Relaxed surfaces of Ta2Be17 (R-3m)

Miller indices refer to the conventional cell with roughly a = 7.4 Å, c = 10.7 Å. A slab's termination, or an adsorbate's site, needn't be the most stable one. Unless it was free, the lattice is the bulk crystal's, which may come from another functional.

A (0001) slab (51 Be and 6 Ta atoms), relaxed in RPBE with the first 19 atoms held:
57
Lattice="7.4141 0 0 -3.7071 6.4208 0 0 0 24.6936" pbc="T T F"
Ta 0 4.281 11.044
Be 2.188 0 11.123
Be 5.226 0 11.123
Be -1.094 1.895 11.123
Be 1.094 1.895 11.123
Be -2.613 4.526 11.123
Be 2.613 4.526 11.123
Ta 3.707 2.14 11.202
Be 0 0 12.191
Be 3.707 0.036 12.802
Be 1.885 3.192 12.802
Be 5.529 3.192 12.802
Be 0 2.14 12.92
Be -1.854 5.351 12.92
Be 1.854 5.351 12.92
Be 1.885 1.088 13.038
Be 5.529 1.088 13.038
Be 3.707 4.244 13.038
Be 0 4.281 13.649
Be 2.571 0.145 7.452
Be 4.844 0.145 7.452
Be 1.411 2.154 7.452
Be 6.003 2.154 7.452
Be 2.547 4.122 7.452
Be 4.867 4.122 7.452
Ta 0 0 7.682
Ta 0 4.281 7.82
Be 3.707 2.14 8.422
Be 0 2.162 9.235
Be -1.835 5.34 9.235
Be 1.835 5.34 9.235
Be 1.869 1.079 9.292
Be 5.545 1.079 9.292
Be 3.707 4.262 9.292
Be -1.846 3.215 9.422
Be 1.846 3.215 9.422
Be 0 6.413 9.422
Be 0 0 10.115
Ta 3.707 2.14 14.527
Be -1.108 2.396 14.732
Be 1.108 2.396 14.732
Be -2.187 4.263 14.732
Be 2.187 4.263 14.732
Be -1.078 6.183 14.732
Be 1.078 6.183 14.732
Ta 0 0 14.755
Be 0 4.281 15.99
Be 1.926 1.112 16.274
Be 5.488 1.112 16.274
Be 3.707 4.197 16.274
Be 3.707 0.061 16.548
Be 1.906 3.18 16.548
Be 5.508 3.18 16.548
Be 0 1.981 16.556
Be -1.991 5.43 16.556
Be 1.991 5.43 16.556
Be 3.707 2.14 17.119

A (0001) slab with H added as an adsorbate (51 Be, 1 H and 6 Ta atoms), relaxed in RPBE with the first 38 atoms held:
58
Lattice="7.4141 0 0 -3.7071 6.4208 0 0 0 24.6936" pbc="T T F"
Be 3.707 2.14 6.324
Be 3.707 0.061 6.895
Be 0 1.981 6.887
Be 1.906 3.18 6.895
Be 5.508 3.18 6.895
Be -1.991 5.43 6.887
Be 1.991 5.43 6.887
Be 1.926 1.112 7.17
Be 5.488 1.112 7.17
Be 3.707 4.197 7.17
Be 0 4.281 7.454
Ta 0 0 8.688
Be -1.108 2.396 8.712
Be 1.108 2.396 8.712
Be -2.187 4.263 8.712
Be 2.187 4.263 8.712
Be -1.078 6.183 8.712
Be 1.078 6.183 8.712
Ta 3.707 2.14 8.917
Be 0 4.281 9.794
Be 1.885 1.088 10.405
Be 5.529 1.088 10.405
Be 3.707 4.244 10.405
Be 0 2.14 10.523
Be -1.854 5.351 10.523
Be 1.854 5.351 10.523
Be 3.707 0.036 10.641
Be 1.885 3.192 10.641
Be 5.529 3.192 10.641
Be 0 0 11.252
Ta 3.707 2.14 12.242
Be 2.188 0 12.32
Be 5.226 0 12.32
Be -1.094 1.895 12.32
Be 1.094 1.895 12.32
Be -2.613 4.526 12.32
Be 2.613 4.526 12.32
Ta 0 4.281 12.399
Be 0.002 0.001 13.334
Be -1.847 3.214 14.016
Be 1.851 3.22 14.008
Be 0.007 6.414 14.008
Be 1.894 1.094 14.127
Be 5.552 1.076 14.153
Be 0.009 2.155 14.222
Be 3.708 4.271 14.153
Be 1.822 5.332 14.198
Be -1.836 5.351 14.222
Be 3.715 2.145 15.028
Ta -0.007 4.277 15.622
Ta 0.04 0.023 15.757
Be 4.876 0.124 15.99
Be 2.619 0.171 15.983
Be 1.458 2.182 15.983
Be 5.973 2.16 15.984
Be 4.857 4.093 15.984
Be 2.545 4.161 15.99
H 1.455 0.84 16.892

A (0001) slab with H added as an adsorbate (51 Be, 1 H and 6 Ta atoms), relaxed in RPBE with the first 38 atoms held:
58
Lattice="7.4141 0 0 -3.7071 6.4208 0 0 0 24.6936" pbc="T T F"
Be 3.707 2.14 6.324
Be 3.707 0.061 6.895
Be 0 1.981 6.887
Be 1.906 3.18 6.895
Be 5.508 3.18 6.895
Be -1.991 5.43 6.887
Be 1.991 5.43 6.887
Be 1.926 1.112 7.17
Be 5.488 1.112 7.17
Be 3.707 4.197 7.17
Be 0 4.281 7.454
Ta 0 0 8.688
Be -1.108 2.396 8.712
Be 1.108 2.396 8.712
Be -2.187 4.263 8.712
Be 2.187 4.263 8.712
Be -1.078 6.183 8.712
Be 1.078 6.183 8.712
Ta 3.707 2.14 8.917
Be 0 4.281 9.794
Be 1.885 1.088 10.405
Be 5.529 1.088 10.405
Be 3.707 4.244 10.405
Be 0 2.14 10.523
Be -1.854 5.351 10.523
Be 1.854 5.351 10.523
Be 3.707 0.036 10.641
Be 1.885 3.192 10.641
Be 5.529 3.192 10.641
Be 0 0 11.252
Ta 3.707 2.14 12.242
Be 2.188 0 12.32
Be 5.226 0 12.32
Be -1.094 1.895 12.32
Be 1.094 1.895 12.32
Be -2.613 4.526 12.32
Be 2.613 4.526 12.32
Ta 0 4.281 12.399
Be 0 0.02 13.33
Be -1.859 3.221 14.024
Be 1.859 3.221 14.024
Be 0 6.388 14.021
Be 0 2.172 14.148
Be 1.88 1.084 14.151
Be 5.534 1.084 14.151
Be 3.707 4.301 14.152
Be -1.83 5.342 14.209
Be 1.83 5.342 14.209
Be 3.707 2.15 15.025
Ta 0 4.206 15.637
Ta 0 0.107 15.766
Be 2.573 0.089 15.984
Be 4.841 0.089 15.984
Be 1.597 2.167 15.992
Be 5.817 2.167 15.992
Be 2.552 4.204 15.988
Be 4.862 4.204 15.988
H 0 2.163 16.593

A (0001) slab with N added as an adsorbate (51 Be, 1 N and 6 Ta atoms), relaxed in RPBE with the first 38 atoms held:
58
Lattice="7.4141 0 0 -3.7071 6.4208 0 0 0 24.6936" pbc="T T F"
Be 3.707 2.14 6.324
Be 3.707 0.061 6.895
Be 0 1.981 6.887
Be 1.906 3.18 6.895
Be 5.508 3.18 6.895
Be -1.991 5.43 6.887
Be 1.991 5.43 6.887
Be 1.926 1.112 7.17
Be 5.488 1.112 7.17
Be 3.707 4.197 7.17
Be 0 4.281 7.454
Ta 0 0 8.688
Be -1.108 2.396 8.712
Be 1.108 2.396 8.712
Be -2.187 4.263 8.712
Be 2.187 4.263 8.712
Be -1.078 6.183 8.712
Be 1.078 6.183 8.712
Ta 3.707 2.14 8.917
Be 0 4.281 9.794
Be 1.885 1.088 10.405
Be 5.529 1.088 10.405
Be 3.707 4.244 10.405
Be 0 2.14 10.523
Be -1.854 5.351 10.523
Be 1.854 5.351 10.523
Be 3.707 0.036 10.641
Be 1.885 3.192 10.641
Be 5.529 3.192 10.641
Be 0 0 11.252
Ta 3.707 2.14 12.242
Be 2.188 0 12.32
Be 5.226 0 12.32
Be -1.094 1.895 12.32
Be 1.094 1.895 12.32
Be -2.613 4.526 12.32
Be 2.613 4.526 12.32
Ta 0 4.281 12.399
Be 3.677 6.403 13.351
Be 3.672 0.007 14.012
Be -1.815 3.233 14.03
Be 1.842 3.176 14.012
Be 1.823 1.053 14.141
Be 1.819 5.331 14.118
Be 5.518 1.109 14.156
Be -0.007 2.163 14.185
Be 3.72 4.224 14.156
Be -1.837 5.333 14.185
Be 3.66 2.113 15.071
Ta 0.113 4.346 15.664
Ta 3.53 6.319 15.796
Be 2.426 0.079 15.955
Be 1.282 2.062 15.955
Be 6.129 2.224 15.97
Be 4.991 4.196 15.97
Be 4.729 0.296 16.067
Be 2.621 3.947 16.067
N 1.815 5.328 16.479
